Relaxed structures from a DFT study of O at the asymmetric 52.2° grain boundary (3 -4 0)/(2 -11 10) (Σ75) in bcc Mo

They can include metastable forms and reference structures, such as a clean host or a free molecule. Learned potentials proposed many of the starting structures, and made any amorphous part.

A form of the boundary (Mo294O4), relaxed in r2SCAN:
298
Lattice="9.4523 0 -0.0101 -3.1508 15.7539 0.0056 3.5343 0.3013 31.4548" pbc="T T T"
Mo -1.575 7.877 0
Mo 1.543 7.882 -0.003
Mo 4.725 7.877 0.007
Mo 0.024 5.685 0.295
Mo 3.172 5.685 0.3
Mo 6.323 5.687 0.298
Mo 1.608 3.478 0.603
Mo 4.759 3.486 0.605
Mo 7.911 3.479 0.608
Mo 0.01 1.26 0.92
Mo 3.159 1.258 0.922
Mo 6.314 1.257 0.926
Mo -1.601 14.805 1.264
Mo 1.556 14.805 1.264
Mo 4.705 14.805 1.27
Mo -0.042 12.609 1.589
Mo 3.108 12.601 1.596
Mo 6.257 12.602 1.601
Mo -1.61 10.392 1.912
Mo 1.54 10.378 1.912
Mo 4.694 10.39 1.92
Mo 0.006 8.176 2.219
Mo 3.164 8.177 2.236
Mo 6.301 8.18 2.239
Mo 1.621 5.995 2.529
Mo 4.766 5.999 2.549
Mo 7.918 6.003 2.524
Mo 0.056 3.814 2.793
Mo 3.203 3.812 2.797
Mo 6.354 3.818 2.79
Mo 1.591 1.563 3.097
Mo 4.757 1.574 3.071
Mo 7.905 1.558 3.091
Mo -0.058 15.108 3.477
Mo 3.102 15.105 3.489
Mo 6.24 15.109 3.502
Mo 1.491 12.944 3.78
Mo -1.658 12.954 3.793
Mo 4.633 12.972 3.811
Mo -0.072 10.741 4.074
Mo 3.072 10.712 4.086
Mo 6.225 10.709 4.096
Mo 1.622 8.463 4.444
Mo 7.865 8.5 4.425
Mo 4.742 8.469 4.5
Mo 0.097 6.275 4.789
Mo 3.24 6.272 4.836
Mo 6.375 6.302 4.807
Mo 1.699 4.11 5.017
Mo 4.845 4.099 5.007
Mo 7.993 4.094 4.959
Mo 3.253 1.888 5.145
Mo 6.392 1.885 5.15
Mo 9.529 1.892 5.184
Mo 1.399 15.422 5.699
Mo -1.808 15.378 5.816
Mo 4.521 15.404 5.956
Mo -0.201 13.34 6.093
Mo 2.909 13.3 6.082
Mo 6.047 13.26 6.085
Mo 1.408 11.077 6.184
Mo 4.534 11.054 6.163
Mo 7.711 11.159 6.203
Mo -0.027 8.799 6.456
Mo 3.219 8.816 6.667
Mo 6.305 8.801 6.776
Mo 8.109 6.407 6.991
Mo 4.909 6.439 7.133
Mo 1.854 1.885 7.191
Mo 5.059 1.898 7.233
Mo 3.404 4.19 7.22
Mo 6.565 4.273 7.183
Mo 1.803 6.583 7.235
Mo 8.194 2.151 7.292
Mo 0.297 4.37 7.271
O 8.016 8.228 7.911
Mo 1.453 9.443 8.43
Mo 5.612 11.027 8.43
Mo 2.996 11.637 8.447
Mo 8.194 10.213 8.482
Mo 0.348 12.348 8.472
Mo 7.214 13.171 8.476
Mo 4.499 13.878 8.54
Mo 1.876 14.638 8.546
O 5.708 7.703 8.655
Mo -0.756 15.365 8.708
Mo 9.19 0.254 8.881
Mo 6.498 0.975 9.168
Mo 3.735 1.856 9.354
Mo 1.108 2.635 9.423
Mo 7.944 3.333 9.526
Mo 5.279 4.064 9.49
Mo 2.653 4.843 9.626
Mo 0.01 5.533 9.673
Mo 6.898 6.21 9.706
Mo 4.238 6.967 9.939
Mo 1.734 7.654 10.144
Mo 8.636 8.399 10.245
Mo 5.963 9.136 10.267
Mo 3.423 9.942 10.433
Mo 0.785 10.699 10.612
Mo 7.613 11.42 10.666
Mo 5.002 12.161 10.71
Mo 2.36 12.894 10.763
Mo -0.263 13.642 10.827
Mo 6.548 14.353 10.928
Mo 3.9 15.048 11.052
Mo 1.245 15.784 11.189
Mo 1.736 0.765 11.304
Mo 8.56 1.489 11.421
Mo 5.907 2.238 11.551
Mo 3.277 2.995 11.662
Mo 0.639 3.721 11.759
Mo 7.452 4.448 11.829
Mo 4.845 5.208 11.907
Mo 2.206 5.906 12.062
Mo 9.045 6.636 12.15
Mo 6.442 7.386 12.246
Mo 3.845 8.122 12.365
Mo 1.233 8.863 12.516
Mo 8.061 9.585 12.593
Mo 5.472 10.345 12.706
Mo 2.868 11.087 12.808
Mo 0.227 11.836 12.91
Mo 7.056 12.569 12.999
Mo 4.422 13.293 13.089
Mo 1.792 14.025 13.19
Mo -0.848 14.761 13.289
Mo 5.959 15.483 13.399
Mo 6.481 0.464 13.512
Mo 3.834 1.197 13.621
Mo 1.196 1.925 13.733
Mo 8.016 2.666 13.84
Mo 5.391 3.4 13.946
Mo 2.767 4.136 14.049
Mo 9.579 4.869 14.157
Mo 6.959 5.608 14.246
Mo 4.352 6.347 14.353
Mo 1.735 7.076 14.476
Mo 8.567 7.816 14.572
Mo 5.953 8.557 14.68
Mo 3.344 9.296 14.795
Mo 0.726 10.036 14.894
Mo 7.554 10.773 15.005
Mo 4.934 11.509 15.103
Mo 2.312 12.247 15.208
Mo -0.316 12.979 15.312
Mo 6.506 13.715 15.409
Mo 3.874 14.442 15.519
Mo 1.236 15.177 15.621
Mo 11.203 0.153 15.719
Mo 8.566 0.883 15.838
Mo 5.928 1.618 15.939
Mo 3.296 2.345 16.049
Mo 10.118 3.081 16.146
Mo 7.49 3.813 16.251
Mo 4.869 4.55 16.356
Mo 2.249 5.287 16.454
Mo 9.076 6.024 16.565
Mo 6.458 6.764 16.664
Mo 3.85 7.503 16.778
Mo 1.236 8.244 16.887
Mo 8.067 8.984 16.983
Mo 5.451 9.713 17.106
Mo 2.843 10.452 17.212
Mo 0.223 11.191 17.302
Mo 7.035 11.924 17.409
Mo 4.411 12.66 17.513
Mo 1.787 13.394 17.618
Mo 8.607 14.135 17.726
Mo 5.968 14.863 17.837
Mo 3.321 15.596 17.946
Mo 3.843 0.576 18.06
Mo 10.651 1.299 18.17
Mo 8.01 2.034 18.269
Mo 5.38 2.766 18.369
Mo 2.747 3.491 18.459
Mo 9.575 4.224 18.548
Mo 6.935 4.973 18.651
Mo 4.33 5.715 18.752
Mo 1.741 6.475 18.865
Mo 8.57 7.196 18.942
Mo 5.957 7.938 19.093
Mo 3.361 8.674 19.212
Mo 0.757 9.423 19.308
Mo 7.597 10.154 19.397
Mo 4.957 10.852 19.551
Mo 2.351 11.611 19.629
Mo 9.164 12.339 19.7
Mo 6.526 13.065 19.796
Mo 3.896 13.822 19.907
Mo 1.243 14.571 20.038
Mo 8.066 15.295 20.154
Mo 8.557 0.276 20.27
Mo 5.902 1.012 20.406
Mo 3.254 1.707 20.531
Mo 10.065 2.417 20.631
Mo 7.443 3.166 20.696
Mo 4.8 3.899 20.748
Mo 2.189 4.64 20.792
Mo 9.018 5.361 20.847
Mo 6.379 6.118 21.026
Mo 3.84 6.924 21.191
Mo 1.167 7.661 21.214
Mo 8.068 8.406 21.315
Mo 5.565 9.093 21.519
Mo 2.905 9.85 21.753
Mo 9.792 10.526 21.786
Mo 7.15 11.217 21.833
Mo 1.859 12.727 21.933
Mo 4.524 11.996 21.969
Mo 8.694 13.424 22.035
Mo 6.068 14.204 22.104
Mo 3.305 15.084 22.29
Mo 0.612 15.806 22.577
Mo 10.558 0.694 22.75
O 4.094 8.357 22.803
Mo 7.927 1.422 22.912
Mo 5.303 2.182 22.919
Mo 2.588 2.889 22.982
Mo 9.454 3.712 22.987
Mo 6.806 4.423 23.011
Mo 4.19 5.033 23.029
Mo 1.608 5.847 22.976
Mo 8.349 6.616 23.028
O 1.786 7.832 23.547
Mo 7.999 9.476 24.223
Mo 9.505 11.69 24.187
Mo 6.398 11.869 24.239
Mo 1.608 13.909 24.167
Mo 4.743 14.162 24.226
Mo 4.893 9.621 24.325
Mo 3.237 11.787 24.275
Mo 7.948 14.175 24.267
Mo 1.693 9.653 24.467
Mo 3.498 7.259 24.683
Mo 6.583 7.244 24.792
Mo 9.829 7.26 25.003
Mo 2.091 4.901 25.256
Mo 5.268 5.006 25.296
Mo 8.395 4.983 25.274
Mo 10.003 2.72 25.366
Mo 3.755 2.8 25.374
Mo 6.894 2.759 25.376
Mo 5.282 0.656 25.502
Mo 11.61 0.681 25.643
Mo 8.403 0.638 25.76
Mo 0.274 14.168 26.274
Mo 3.411 14.174 26.308
Mo 6.55 14.172 26.313
Mo 8.104 11.95 26.441
Mo 1.81 11.965 26.5
Mo 4.957 11.961 26.452
Mo 6.562 9.787 26.623
Mo 3.427 9.758 26.651
Mo 9.705 9.785 26.669
Mo 1.937 7.56 27.034
Mo 5.06 7.591 26.958
Mo 8.18 7.596 27.014
Mo 6.73 5.348 27.372
Mo 9.874 5.319 27.384
Mo 3.577 5.351 27.362
Mo 5.169 3.088 27.648
Mo 8.311 3.116 27.678
Mo 11.461 3.105 27.666
Mo 3.563 0.951 27.957
Mo 6.7 0.954 27.97
Mo 9.86 0.952 27.981
Mo 1.897 14.501 28.367
Mo 5.045 14.486 28.387
Mo 8.211 14.497 28.361
Mo 3.448 12.241 28.669
Mo 6.6 12.248 28.662
Mo 9.746 12.246 28.666
Mo 1.884 10.057 28.935
Mo 5.036 10.061 28.91
Mo 8.181 10.065 28.929
Mo 3.501 7.88 29.219
Mo 6.639 7.882 29.222
Mo 9.797 7.883 29.24
Mo 5.108 5.67 29.538
Mo 8.262 5.682 29.547
Mo 11.412 5.668 29.547
Mo 3.545 3.458 29.858
Mo 6.694 3.459 29.862
Mo 9.845 3.451 29.869
Mo 5.098 1.255 30.188
Mo 8.247 1.255 30.195
Mo 11.404 1.254 30.194
Mo 3.488 14.803 30.533
Mo 6.643 14.802 30.536
Mo 9.793 14.799 30.539
Mo 1.891 12.581 30.851
Mo 5.044 12.573 30.853
Mo 8.194 12.582 30.856
Mo 3.479 10.373 31.16
Mo 6.63 10.375 31.158
Mo 9.778 10.375 31.163

A form of the boundary (Mo294O4), relaxed in r2SCAN:
298
Lattice="9.4523 0 -0.009 -3.1508 15.7539 -0.0061 3.5308 0.3224 31.4555" pbc="T T T"
Mo -1.575 7.877 0
Mo 1.547 7.859 -0.003
Mo 4.725 7.877 0.007
Mo 0.025 5.685 0.295
Mo 3.172 5.685 0.3
Mo 6.323 5.687 0.298
Mo 1.608 3.477 0.603
Mo 4.759 3.486 0.605
Mo 7.911 3.479 0.608
Mo 0.01 1.261 0.92
Mo 3.159 1.258 0.923
Mo 6.314 1.257 0.926
Mo -1.601 14.805 1.265
Mo 1.556 14.805 1.264
Mo 4.705 14.805 1.27
Mo -0.042 12.609 1.589
Mo 3.109 12.601 1.596
Mo 6.257 12.602 1.601
Mo -1.61 10.392 1.912
Mo 1.54 10.378 1.912
Mo 4.694 10.39 1.92
Mo 0.006 8.176 2.219
Mo 3.164 8.177 2.236
Mo 6.301 8.18 2.239
Mo 1.621 5.995 2.529
Mo 4.766 5.999 2.549
Mo 7.918 6.003 2.524
Mo 0.056 3.815 2.793
Mo 3.203 3.811 2.797
Mo 6.354 3.818 2.789
Mo 1.591 1.563 3.097
Mo 4.757 1.574 3.071
Mo 7.905 1.558 3.091
Mo -0.058 15.107 3.478
Mo 3.102 15.105 3.488
Mo 6.24 15.109 3.502
Mo 1.491 12.943 3.78
Mo -1.658 12.954 3.793
Mo 4.633 12.972 3.811
Mo -0.072 10.741 4.074
Mo 3.072 10.712 4.086
Mo 6.225 10.709 4.096
Mo 1.622 8.463 4.443
Mo 7.865 8.5 4.424
Mo 4.742 8.468 4.5
Mo 0.097 6.274 4.79
Mo 3.24 6.272 4.836
Mo 6.376 6.302 4.808
Mo 1.699 4.109 5.017
Mo 4.845 4.099 5.007
Mo 7.993 4.094 4.959
Mo 3.253 1.887 5.145
Mo 6.392 1.885 5.15
Mo 9.529 1.893 5.184
Mo 1.4 15.421 5.698
Mo -1.809 15.379 5.816
Mo 4.52 15.403 5.96
Mo -0.201 13.34 6.094
Mo 2.908 13.299 6.082
Mo 6.047 13.26 6.085
Mo 1.408 11.076 6.184
Mo 4.534 11.054 6.162
Mo 7.711 11.159 6.203
Mo -0.026 8.799 6.455
Mo 3.22 8.815 6.667
Mo 6.305 8.802 6.773
Mo 8.11 6.405 6.992
Mo 4.909 6.439 7.134
Mo 1.855 1.883 7.191
Mo 5.059 1.897 7.232
Mo 3.404 4.19 7.22
Mo 6.565 4.272 7.183
Mo 1.804 6.583 7.236
Mo 8.195 2.149 7.291
Mo 0.298 4.369 7.272
O 8.014 8.228 7.905
Mo 1.453 9.442 8.429
Mo 5.612 11.025 8.43
Mo 2.996 11.636 8.447
Mo 8.194 10.21 8.483
Mo 0.348 12.347 8.471
Mo 7.214 13.17 8.477
Mo 4.499 13.877 8.54
Mo 1.876 14.638 8.547
O 5.709 7.699 8.658
Mo -0.755 15.365 8.708
Mo 9.19 0.253 8.881
Mo 6.497 0.975 9.168
Mo 3.735 1.855 9.354
Mo 1.109 2.635 9.423
Mo 7.945 3.332 9.525
Mo 5.279 4.063 9.49
Mo 2.653 4.842 9.626
Mo 0.01 5.533 9.673
Mo 6.898 6.209 9.706
Mo 4.237 6.966 9.941
Mo 1.734 7.653 10.144
Mo 8.636 8.398 10.247
Mo 5.963 9.135 10.267
Mo 3.423 9.941 10.433
Mo 0.785 10.699 10.612
Mo 7.613 11.419 10.666
Mo 5.002 12.16 10.71
Mo 2.36 12.893 10.763
Mo -0.263 13.642 10.828
Mo 6.548 14.352 10.928
Mo 3.901 15.047 11.052
Mo 1.245 15.783 11.189
Mo 1.736 0.764 11.304
Mo 8.56 1.488 11.421
Mo 5.907 2.237 11.551
Mo 3.277 2.994 11.663
Mo 0.639 3.72 11.759
Mo 7.452 4.447 11.83
Mo 4.845 5.207 11.908
Mo 2.205 5.905 12.062
Mo 9.045 6.636 12.151
Mo 6.441 7.384 12.247
Mo 3.845 8.121 12.366
Mo 1.233 8.863 12.517
Mo 8.061 9.584 12.593
Mo 5.472 10.344 12.707
Mo 2.867 11.086 12.808
Mo 0.227 11.835 12.91
Mo 7.056 12.568 13
Mo 4.422 13.293 13.09
Mo 1.793 14.025 13.19
Mo -0.848 14.76 13.289
Mo 5.959 15.483 13.399
Mo 6.481 0.463 13.512
Mo 3.834 1.196 13.621
Mo 1.196 1.924 13.733
Mo 8.015 2.665 13.84
Mo 5.391 3.399 13.946
Mo 2.767 4.135 14.05
Mo 9.579 4.868 14.157
Mo 6.959 5.607 14.247
Mo 4.351 6.346 14.353
Mo 1.735 7.075 14.476
Mo 8.567 7.815 14.572
Mo 5.953 8.556 14.681
Mo 3.344 9.295 14.795
Mo 0.726 10.035 14.894
Mo 7.554 10.772 15.005
Mo 4.934 11.509 15.103
Mo 2.312 12.246 15.208
Mo -0.316 12.978 15.312
Mo 6.507 13.714 15.41
Mo 3.874 14.441 15.52
Mo 1.236 15.176 15.621
Mo 8.052 15.906 15.714
Mo 8.566 0.882 15.838
Mo 5.928 1.617 15.939
Mo 3.296 2.344 16.05
Mo 10.118 3.08 16.147
Mo 7.49 3.812 16.251
Mo 4.869 4.549 16.356
Mo 2.249 5.286 16.454
Mo 9.076 6.023 16.565
Mo 6.458 6.763 16.664
Mo 3.849 7.502 16.778
Mo 1.236 8.243 16.887
Mo 8.067 8.983 16.983
Mo 5.451 9.712 17.106
Mo 2.843 10.451 17.212
Mo 0.224 11.19 17.302
Mo 7.035 11.923 17.409
Mo 4.411 12.659 17.513
Mo 1.787 13.393 17.619
Mo 8.607 14.134 17.726
Mo 5.968 14.862 17.838
Mo 3.321 15.595 17.947
Mo 3.843 0.576 18.06
Mo 10.65 1.298 18.17
Mo 8.01 2.033 18.269
Mo 5.38 2.765 18.369
Mo 2.747 3.49 18.46
Mo 9.575 4.223 18.549
Mo 6.935 4.972 18.651
Mo 4.33 5.714 18.753
Mo 1.741 6.474 18.866
Mo 8.569 7.195 18.942
Mo 5.957 7.937 19.093
Mo 3.361 8.674 19.212
Mo 0.757 9.422 19.309
Mo 7.597 10.153 19.397
Mo 4.957 10.851 19.551
Mo 2.35 11.611 19.63
Mo 9.163 12.338 19.7
Mo 6.525 13.064 19.796
Mo 3.895 13.821 19.908
Mo 1.242 14.57 20.038
Mo 8.066 15.294 20.155
Mo 8.557 0.275 20.27
Mo 5.902 1.011 20.407
Mo 3.254 1.706 20.531
Mo 10.065 2.417 20.631
Mo 7.443 3.165 20.696
Mo 4.8 3.898 20.749
Mo 2.189 4.639 20.793
Mo 9.018 5.36 20.848
Mo 6.379 6.117 21.026
Mo 3.84 6.923 21.192
Mo 1.166 7.66 21.212
Mo 8.068 8.405 21.315
Mo 5.565 9.092 21.518
Mo 2.905 9.849 21.753
Mo 9.792 10.525 21.786
Mo 7.149 11.216 21.833
Mo 1.857 12.726 21.934
Mo 4.523 11.995 21.969
Mo 8.693 13.423 22.036
Mo 6.067 14.203 22.105
Mo 3.305 15.083 22.291
Mo 0.612 15.805 22.578
Mo 10.558 0.693 22.751
O 4.093 8.359 22.801
Mo 7.927 1.421 22.912
Mo 5.303 2.181 22.919
Mo 2.588 2.889 22.982
Mo 9.454 3.711 22.988
Mo 6.807 4.422 23.012
Mo 4.19 5.033 23.029
Mo 1.608 5.848 22.976
Mo 8.349 6.616 23.03
O 1.788 7.83 23.554
Mo 7.998 9.476 24.224
Mo 9.504 11.689 24.187
Mo 6.398 11.868 24.239
Mo 1.607 13.909 24.168
Mo 4.744 14.161 24.227
Mo 4.893 9.62 24.325
Mo 3.237 11.786 24.276
Mo 7.948 14.175 24.268
Mo 1.693 9.653 24.467
Mo 3.497 7.256 24.686
Mo 6.582 7.243 24.792
Mo 9.829 7.259 25.004
Mo 2.091 4.899 25.256
Mo 5.268 5.004 25.297
Mo 8.395 4.982 25.275
Mo 10.004 2.718 25.365
Mo 3.756 2.798 25.374
Mo 6.894 2.759 25.377
Mo 5.283 0.655 25.499
Mo 11.611 0.68 25.644
Mo 8.402 0.637 25.761
Mo 0.273 14.165 26.275
Mo 3.41 14.173 26.309
Mo 6.549 14.171 26.314
Mo 8.103 11.949 26.442
Mo 1.809 11.964 26.501
Mo 4.957 11.959 26.452
Mo 6.562 9.786 26.623
Mo 3.427 9.757 26.651
Mo 9.705 9.784 26.67
Mo 1.937 7.558 27.035
Mo 5.06 7.59 26.959
Mo 8.18 7.595 27.016
Mo 3.577 5.349 27.363
Mo 6.73 5.346 27.373
Mo 9.874 5.317 27.385
Mo 5.169 3.086 27.648
Mo 8.311 3.115 27.679
Mo 11.461 3.104 27.666
Mo 3.563 0.949 27.957
Mo 6.7 0.953 27.971
Mo 9.86 0.951 27.981
Mo 1.897 14.5 28.368
Mo 5.045 14.484 28.388
Mo 8.211 14.495 28.362
Mo 3.448 12.24 28.67
Mo 6.599 12.247 28.662
Mo 9.746 12.244 28.667
Mo 1.884 10.055 28.935
Mo 5.036 10.06 28.91
Mo 8.181 10.063 28.93
Mo 3.501 7.878 29.22
Mo 6.639 7.881 29.223
Mo 9.796 7.882 29.24
Mo 5.108 5.668 29.539
Mo 8.262 5.68 29.547
Mo 11.412 5.667 29.547
Mo 9.845 3.449 29.87
Mo 3.545 3.456 29.858
Mo 6.694 3.457 29.863
Mo 5.097 1.253 30.189
Mo 8.247 1.253 30.195
Mo 11.404 1.253 30.194
Mo 3.488 14.801 30.533
Mo 6.643 14.8 30.537
Mo 9.793 14.798 30.539
Mo 1.891 12.58 30.851
Mo 5.044 12.572 30.854
Mo 8.194 12.581 30.856
Mo 3.479 10.371 31.161
Mo 6.63 10.373 31.159
Mo 9.778 10.373 31.164

The guest in the perfect crystal (Mo144O), relaxed in r2SCAN:
145
Lattice="14.3525 0 0 -3.2855 13.9714 0 -6.0522 -6.5748 11.231" pbc="T T T"
O 1.335 1.954 0.025
Mo 2.767 3.516 0.003
Mo 5.527 6.985 0.002
Mo 8.298 10.481 0.003
Mo 11.046 13.954 0.004
Mo -0.372 3.143 0.318
Mo 2.412 6.606 0.311
Mo 5.182 10.104 0.302
Mo 7.95 13.603 0.312
Mo 10.892 2.74 0.628
Mo -0.697 6.235 0.627
Mo 2.069 9.728 0.621
Mo 4.834 13.221 0.623
Mo 7.773 2.363 0.939
Mo 10.543 5.856 0.945
Mo -1.043 9.352 0.94
Mo 1.716 12.848 0.929
Mo 4.671 1.981 1.269
Mo 7.427 5.477 1.251
Mo 10.2 8.977 1.251
Mo -1.384 12.463 1.263
Mo 4.313 5.099 1.557
Mo 7.085 8.595 1.555
Mo 9.86 12.1 1.552
Mo -1.566 1.229 1.896
Mo 1.594 1.544 1.904
Mo 1.207 4.742 1.91
Mo 3.969 8.214 1.861
Mo 6.745 11.717 1.863
Mo 9.684 0.86 2.182
Mo -1.906 4.35 2.187
Mo 0.858 7.838 2.182
Mo 3.627 11.335 2.176
Mo 6.573 0.479 2.498
Mo 9.337 3.972 2.499
Mo -2.252 7.463 2.5
Mo 0.515 10.953 2.498
Mo 6.223 3.595 2.815
Mo 8.991 7.085 2.802
Mo -2.598 10.578 2.815
Mo 3.479 0.08 2.862
Mo 5.875 6.712 3.114
Mo 8.641 10.203 3.113
Mo 0.339 -0.299 3.177
Mo 3.125 3.222 3.162
Mo 11.582 -0.648 3.432
Mo 2.76 6.335 3.432
Mo 5.521 9.834 3.388
Mo -0.012 2.845 3.475
Mo 8.47 -1.024 3.733
Mo 2.413 9.449 3.733
Mo -3.117 2.469 3.753
Mo -0.355 5.96 3.754
Mo 5.364 -1.41 4.058
Mo 8.125 2.089 4.059
Mo -3.466 5.584 4.062
Mo -0.696 9.071 4.06
Mo 2.247 -1.792 4.393
Mo 5.02 1.71 4.393
Mo 7.778 5.201 4.362
Mo -3.806 8.697 4.363
Mo -0.873 -2.165 4.684
Mo 4.668 4.83 4.682
Mo 7.434 8.32 4.653
Mo 1.91 1.323 4.808
Mo 10.369 -2.529 4.969
Mo -1.221 0.955 5.016
Mo 1.553 4.455 5.02
Mo 4.313 7.944 4.967
Mo 7.249 -2.905 5.284
Mo 10.025 0.584 5.303
Mo -1.567 4.079 5.317
Mo 1.202 7.567 5.301
Mo 6.916 0.207 5.619
Mo 9.678 3.696 5.619
Mo -1.906 7.191 5.619
Mo 0.858 10.679 5.619
Mo 6.571 3.32 5.935
Mo -5.011 6.807 5.918
Mo -2.252 10.303 5.935
Mo 3.809 -0.179 5.956
Mo 6.218 6.428 6.218
Mo -5.359 9.932 6.219
Mo 0.687 -0.555 6.27
Mo 3.46 2.944 6.267
Mo 5.863 9.56 6.428
Mo -2.424 -0.921 6.554
Mo 0.34 2.569 6.581
Mo 3.101 6.054 6.552
Mo 8.811 -1.295 6.842
Mo 2.752 9.177 6.844
Mo -2.774 2.191 6.872
Mo -0.007 5.686 6.873
Mo 5.698 -1.676 7.179
Mo 8.469 1.817 7.178
Mo -3.114 5.305 7.178
Mo -0.353 8.8 7.179
Mo 2.589 -2.058 7.503
Mo 5.36 1.439 7.502
Mo 8.126 4.929 7.486
Mo -3.461 8.421 7.484
Mo -6.565 8.035 7.745
Mo -0.525 -2.435 7.806
Mo 2.251 1.057 7.848
Mo 5.012 4.555 7.804
Mo -3.632 -2.794 8.072
Mo -0.869 0.686 8.122
Mo 1.898 4.177 8.125
Mo 4.646 7.657 8.061
Mo 7.584 -3.173 8.388
Mo -3.983 0.313 8.419
Mo -1.218 3.805 8.432
Mo 1.547 7.294 8.421
Mo 4.486 -3.56 8.738
Mo 7.256 -0.062 8.736
Mo -4.329 3.429 8.738
Mo -1.565 6.919 8.74
Mo 1.373 -3.939 9.055
Mo 4.145 -0.445 9.06
Mo 6.913 3.053 9.055
Mo -4.681 6.547 9.058
Mo -4.876 -4.699 9.325
Mo -1.731 -4.314 9.341
Mo 6.566 6.164 9.346
Mo 1.026 -0.825 9.374
Mo 3.802 2.678 9.374
Mo -2.084 -1.201 9.679
Mo 0.686 2.294 9.681
Mo 3.463 5.799 9.685
Mo 6.384 -5.066 9.966
Mo -5.199 -1.554 9.958
Mo -2.428 1.915 9.985
Mo 0.344 5.414 9.985
Mo 3.285 -5.441 10.298
Mo 6.048 -1.95 10.303
Mo -5.539 1.538 10.297
Mo -2.773 5.035 10.293
Mo 0.171 -5.817 10.608
Mo 2.936 -2.329 10.614
Mo 5.702 1.164 10.615
Mo -5.889 4.655 10.609
Mo -2.914 -6.219 10.918
Mo -0.184 -2.71 10.927
Mo 2.59 0.786 10.933
Mo 5.364 4.285 10.925

The guest in the perfect crystal (Mo144O), relaxed in r2SCAN:
145
Lattice="14.3525 0 0 -3.2855 13.9714 0 -6.0522 -6.5748 11.231" pbc="T T T"
Mo -0.344 3.125 0.299
Mo 2.425 6.616 0.309
Mo 5.182 10.101 0.309
Mo 7.92 13.582 0.3
Mo 10.855 2.758 0.613
Mo -0.69 6.231 0.627
Mo 2.074 9.725 0.623
Mo 4.832 13.213 0.616
Mo 7.799 2.375 0.926
Mo 10.548 5.865 0.934
Mo -1.039 9.352 0.935
Mo 1.744 12.839 0.928
Mo 4.785 2.008 1.232
Mo 7.442 5.492 1.243
Mo 10.202 8.98 1.246
Mo -1.359 12.455 1.24
Mo 1.904 1.679 1.535
O 0.006 1.299 1.625
Mo 4.345 5.119 1.556
Mo 7.088 8.599 1.558
Mo 9.83 12.074 1.558
Mo 12.445 1.213 1.922
Mo 1.227 4.733 1.871
Mo 3.979 8.223 1.869
Mo 6.721 11.704 1.871
Mo 9.567 0.844 2.197
Mo -1.915 4.353 2.187
Mo 0.864 7.839 2.181
Mo 3.624 11.331 2.184
Mo 6.551 0.475 2.501
Mo 9.323 3.984 2.499
Mo -2.247 7.466 2.492
Mo 0.521 10.954 2.493
Mo 3.492 0.096 2.817
Mo 6.238 3.61 2.811
Mo 8.993 7.095 2.804
Mo -2.595 10.586 2.801
Mo 0.344 -0.285 3.117
Mo 3.161 3.247 3.132
Mo 5.886 6.722 3.119
Mo 8.641 10.203 3.119
Mo 11.545 -0.668 3.45
Mo 2.773 6.343 3.432
Mo 5.528 9.827 3.434
Mo 0 2.869 3.46
Mo -0.345 5.965 3.736
Mo 2.418 9.451 3.744
Mo 8.455 -1.036 3.753
Mo 11.19 2.48 3.768
Mo 5.358 -1.412 4.062
Mo 8.113 2.096 4.065
Mo -3.459 5.591 4.057
Mo -0.694 9.08 4.053
Mo 2.236 -1.776 4.359
Mo 5.03 1.718 4.375
Mo 7.782 5.217 4.369
Mo -3.806 8.706 4.364
Mo -0.862 -2.149 4.67
Mo 1.918 1.344 4.68
Mo 4.675 4.842 4.689
Mo 7.435 8.327 4.679
Mo 10.366 -2.538 4.997
Mo -1.228 0.961 4.994
Mo 1.549 4.448 4.982
Mo 4.322 7.949 4.993
Mo 7.257 -2.911 5.308
Mo 10.009 0.582 5.314
Mo -1.546 4.072 5.294
Mo 1.21 7.565 5.301
Mo 4.151 -3.288 5.615
Mo 6.912 0.207 5.624
Mo -4.675 3.709 5.628
Mo -1.901 7.191 5.609
Mo 3.806 -0.169 5.928
Mo 6.57 3.329 5.936
Mo -5.014 6.82 5.922
Mo -2.246 10.311 5.92
Mo 0.69 -0.539 6.228
Mo 3.459 2.952 6.243
Mo 6.227 6.442 6.24
Mo -5.36 9.933 6.237
Mo -2.425 -0.922 6.552
Mo 0.345 2.569 6.551
Mo 3.115 6.067 6.555
Mo 5.878 9.556 6.555
Mo 8.813 -1.302 6.874
Mo -2.774 2.195 6.868
Mo -0.002 5.688 6.858
Mo 2.767 9.182 6.865
Mo 5.704 -1.676 7.182
Mo 8.466 1.816 7.181
Mo -3.114 5.313 7.175
Mo -0.344 8.803 7.168
Mo 2.595 -2.05 7.476
Mo 5.358 1.442 7.49
Mo -6.222 4.933 7.483
Mo -3.453 8.43 7.477
Mo -0.514 -2.424 7.784
Mo 2.247 1.061 7.793
Mo 5.017 4.556 7.8
Mo -6.563 8.051 7.792
Mo -3.627 -2.802 8.105
Mo -0.864 0.688 8.103
Mo 1.898 4.177 8.102
Mo 4.669 7.672 8.11
Mo 7.609 -3.187 8.426
Mo -3.979 0.312 8.422
Mo -1.212 3.803 8.418
Mo 1.553 7.294 8.416
Mo 4.492 -3.557 8.729
Mo 7.261 -0.067 8.738
Mo -4.323 3.427 8.738
Mo -1.556 6.917 8.724
Mo 1.388 -3.932 9.035
Mo 4.15 -0.438 9.043
Mo 6.916 3.053 9.049
Mo -4.664 6.538 9.033
Mo -1.708 -4.308 9.346
Mo 1.043 -0.815 9.349
Mo 3.804 2.678 9.357
Mo 6.566 6.167 9.357
Mo -4.819 -4.683 9.657
Mo -2.067 -1.187 9.66
Mo 0.692 2.296 9.667
Mo 3.459 5.789 9.669
Mo 6.374 -5.068 9.972
Mo -5.192 -1.581 9.989
Mo -2.421 1.919 9.98
Mo 0.34 5.406 9.971
Mo 3.269 -5.443 10.285
Mo 6.066 -1.954 10.299
Mo -5.532 1.538 10.294
Mo -2.767 5.03 10.29
Mo 0.183 -5.82 10.595
Mo 2.941 -2.313 10.595
Mo 5.709 1.163 10.604
Mo -5.877 4.655 10.601
Mo -2.904 -6.2 10.898
Mo -0.156 -2.689 10.905
Mo 2.597 0.795 10.913
Mo 5.358 4.282 10.919
Mo -3.241 -3.052 11.211
Mo -0.512 0.421 11.225
Mo 2.241 3.902 11.226
Mo 5.016 7.375 11.203
